Relaxed structures: Si0.96875Ge0.03125/Si on Si0.71875Ge0.28125(110)

Each layer is strained to the substrate's lattice, and an alloy is one quasirandom cell.

Bulk Si0.96875Ge0.03125, strained in its (110) plane (Si0.96875Ge0.03125), relaxed in r2SCAN+rVV10:
{"group": "Pmm2", "cell": {"a": 7.655, "b": 7.768, "c": 10.986}, "sites": [["Ge", "1d", 0.5, 0.5, 0.6256], ["Si", "1a", 0, 0, 0.1255], ["Si", "1a", 0, 0, 0.6254], ["Si", "1b", 0, 0.5, 0.1254], ["Si", "1b", 0, 0.5, 0.6253], ["Si", "1c", 0.5, 0, 0.1255], ["Si", "1c", 0.5, 0, 0.6255], ["Si", "1d", 0.5, 0.5, 0.1254], ["Si", "2e", 0.2495, 0, 0], ["Si", "2e", 0.2499, 0, 0.4996], ["Si", "2f", 0.247, 0.5, 0.4978], ["Si", "2f", 0.25, 0.5, 0.9995], ["Si", "2g", 0, 0.2496, 0.2491], ["Si", "2g", 0, 0.2499, 0.7494], ["Si", "2h", 0.5, 0.2469, 0.7514], ["Si", "2h", 0.5, 0.25, 0.2495], ["Si", "4i", 0.2495, 0.2495, 0.8759], ["Si", "4i", 0.2496, 0.2496, 0.375]]}

A superlattice of the two layers (2 Ge and 126 Si atoms), relaxed in r2SCAN:
128
Lattice="7.7683 0 0 0 10.986 0 0 0 30.5924" pbc="T T T"
Si 1.942 4.125 0.957
Si 5.826 4.125 0.957
Si 0 5.488 0.959
Si 3.884 5.486 0.953
Si 1.942 9.616 0.959
Si 5.826 9.616 0.959
Si 0 10.977 0.958
Si 3.884 10.979 0.96
Si 0 1.377 2.865
Si 3.884 1.378 2.87
Si 1.94 2.738 2.866
Si 5.829 2.738 2.866
Si 0 6.871 2.871
Si 3.884 6.87 2.861
Si 1.942 8.233 2.871
Si 5.827 8.233 2.871
Si 0 0.002 4.778
Si 1.939 4.119 4.778
Si 5.83 4.119 4.778
Si 0 5.489 4.783
Si 3.884 5.469 4.754
Si 1.938 9.624 4.78
Si 5.83 9.624 4.78
Si 3.884 10.982 4.784
Si 0 1.379 6.695
Si 3.884 1.379 6.696
Si 1.942 2.742 6.696
Si 5.826 2.742 6.696
Si 0 6.872 6.697
Ge 3.884 6.873 6.694
Si 1.917 8.256 6.697
Si 5.851 8.256 6.697
Si 0 0.001 8.613
Si 1.939 4.12 8.613
Si 5.829 4.12 8.613
Si 0 5.489 8.61
Si 3.884 5.469 8.633
Si 1.938 9.623 8.614
Si 5.83 9.623 8.614
Si 3.884 10.982 8.609
Si 0 1.379 10.522
Si 3.884 1.378 10.523
Si 1.939 2.737 10.523
Si 5.829 2.737 10.523
Si 0 6.871 10.523
Si 3.884 6.87 10.524
Si 1.941 8.234 10.523
Si 5.827 8.234 10.523
Si 0 0.002 12.432
Si 1.939 4.12 12.433
Si 5.83 4.12 12.433
Si 0 5.489 12.435
Si 3.884 5.469 12.414
Si 1.938 9.624 12.432
Si 5.83 9.624 12.432
Si 3.884 10.982 12.436
Si 0 1.38 14.349
Si 3.884 1.379 14.348
Si 1.942 2.742 14.35
Si 5.826 2.742 14.35
Si 0 6.872 14.35
Si 1.917 8.257 14.35
Si 5.852 8.257 14.35
Ge 3.884 6.873 14.354
Si 0 0.004 16.267
Si 1.939 4.119 16.267
Si 5.83 4.119 16.267
Si 0 5.488 16.263
Si 3.884 5.469 16.293
Si 1.938 9.625 16.266
Si 5.83 9.625 16.266
Si 3.884 10.983 16.261
Si 0 1.38 18.18
Si 3.884 1.378 18.175
Si 1.941 2.739 18.179
Si 5.827 2.739 18.179
Si 0 6.871 18.174
Si 3.884 6.871 18.185
Si 1.942 8.234 18.174
Si 5.826 8.234 18.174
Si 1.942 4.125 20.088
Si 5.826 4.125 20.088
Si 0 5.488 20.086
Si 3.884 5.487 20.093
Si 1.942 9.617 20.086
Si 5.826 9.617 20.086
Si 0 10.979 20.087
Si 3.884 10.98 20.086
Si 0 1.378 21.998
Si 3.884 1.378 21.997
Si 1.942 2.74 21.998
Si 5.826 2.74 21.998
Si 0 6.871 21.997
Si 3.884 6.872 22
Si 1.942 8.234 21.997
Si 5.826 8.234 21.997
Si 1.942 4.125 23.908
Si 5.826 4.125 23.908
Si 0 5.487 23.908
Si 3.884 5.487 23.909
Si 1.942 9.618 23.907
Si 5.826 9.618 23.907
Si 0 10.98 23.908
Si 3.884 10.98 23.908
Si 0 1.378 25.819
Si 3.884 1.378 25.819
Si 1.942 2.74 25.819
Si 5.826 2.74 25.819
Si 0 6.871 25.818
Si 3.884 6.871 25.818
Si 1.942 8.234 25.818
Si 5.826 8.234 25.818
Si 1.942 4.125 27.729
Si 5.826 4.125 27.729
Si 0 5.487 27.729
Si 3.884 5.487 27.727
Si 1.942 9.617 27.729
Si 5.826 9.617 27.729
Si 0 10.98 27.729
Si 3.884 10.98 27.73
Si 0 1.377 29.64
Si 3.884 1.377 29.641
Si 1.942 2.74 29.64
Si 5.826 2.74 29.64
Si 0 6.871 29.64
Si 3.884 6.872 29.635
Si 1.942 8.233 29.639
Si 5.826 8.233 29.639
